Relaxed surfaces of ZrTi6Sn4 (R-3m)

Miller indices refer to the conventional cell with roughly a = 5.7 Å, c = 22.6 Å. A slab's termination, or an adsorbate's site, needn't be the most stable one. Unless it was free, the lattice is the bulk crystal's, which may come from another functional.

A (0001) slab (8 Sn, 12 Ti and 2 Zr atoms), relaxed in r2SCAN:
22
Lattice="5.7367 0 0 -2.8684 4.9682 0 0 0 28.2213" pbc="T T F"
Sn 0 0 7.262
Ti -1.43 2.487 8.055
Ti 1.43 2.487 8.055
Ti 0 4.963 8.055
Zr 0 0 10.273
Sn 2.868 1.656 10.374
Sn 0 3.312 10.405
Ti 2.868 0.035 12.777
Ti 1.464 2.467 12.777
Ti 4.273 2.467 12.777
Sn 0 0 13.14
Sn 0 3.312 15.081
Ti 1.464 0.845 15.444
Ti 4.273 0.845 15.444
Ti 2.868 3.278 15.444
Sn 0 0 17.816
Sn 2.868 1.656 17.847
Zr 0 3.312 17.948
Ti 1.429 0.825 20.166
Ti 4.307 0.825 20.166
Ti 2.868 3.318 20.166
Sn 0 3.312 20.959

A (0001) slab with OH added as an adsorbate (1 H, 1 O, 24 Sn, 36 Ti and 6 Zr atoms, net moment 1.1 μB), relaxed in r2SCAN with the first 33 atoms held:
68
Lattice="0 9.9363 0 -8.6051 4.9682 0 0 0 28.2213" pbc="T T F"
Sn 0 0 6.012
Sn -2.868 4.968 6.012
Sn -5.737 9.936 6.012
Ti -4.307 2.487 6.805
Ti -1.43 2.487 6.805
Ti -5.737 4.963 6.805
Ti 0 4.963 6.805
Ti -7.175 7.455 6.805
Ti -4.298 7.455 6.805
Ti -1.439 7.455 6.805
Ti -2.868 9.931 6.805
Ti -7.166 12.423 6.805
Zr 0 0 9.023
Zr -2.868 4.968 9.023
Zr -5.737 9.936 9.023
Sn -2.868 1.656 9.124
Sn -5.737 6.624 9.124
Sn 0 6.624 9.124
Sn -5.737 3.312 9.155
Sn 0 3.312 9.155
Sn -2.868 8.28 9.155
Ti -4.273 2.467 11.527
Ti -1.464 2.467 11.527
Ti -5.737 5.003 11.527
Ti 0 5.003 11.527
Ti -7.141 7.435 11.527
Ti -4.333 7.435 11.527
Ti -1.404 7.435 11.527
Ti -2.868 9.971 11.527
Ti -7.201 12.403 11.527
Sn 0 0 11.89
Sn -2.868 4.968 11.89
Sn -5.737 9.936 11.89
Sn -5.735 3.313 13.834
Sn 0 3.31 13.834
Sn -2.87 8.281 13.834
Ti -2.866 3.279 14.196
Ti -7.141 5.811 14.196
Ti -4.33 5.814 14.196
Ti -1.403 5.814 14.191
Ti -5.739 8.247 14.196
Ti 0 8.244 14.191
Ti -7.202 10.783 14.191
Ti -4.275 10.783 14.196
Ti -1.464 10.779 14.196
Sn -2.868 1.656 16.598
Sn -2.863 4.971 16.563
Sn -5.737 6.624 16.598
Sn 0 6.624 16.603
Sn -5.742 9.939 16.563
Sn 0 9.93 16.563
Zr 0 3.33 16.704
Zr -2.853 8.271 16.704
Zr -5.752 13.24 16.704
Ti -2.836 3.337 18.909
Ti -7.176 5.756 18.909
Ti -4.265 5.812 18.909
Ti -1.457 5.783 18.931
Ti -5.769 8.305 18.909
Ti 0 8.307 18.931
Ti -1.429 10.724 18.909
Ti -7.148 10.751 18.931
Ti -4.34 10.78 18.909
Sn 0 3.219 19.7
Sn -5.656 3.359 19.7
Sn -2.949 8.327 19.7
O 0 6.624 20.177
H 0 6.624 21.14
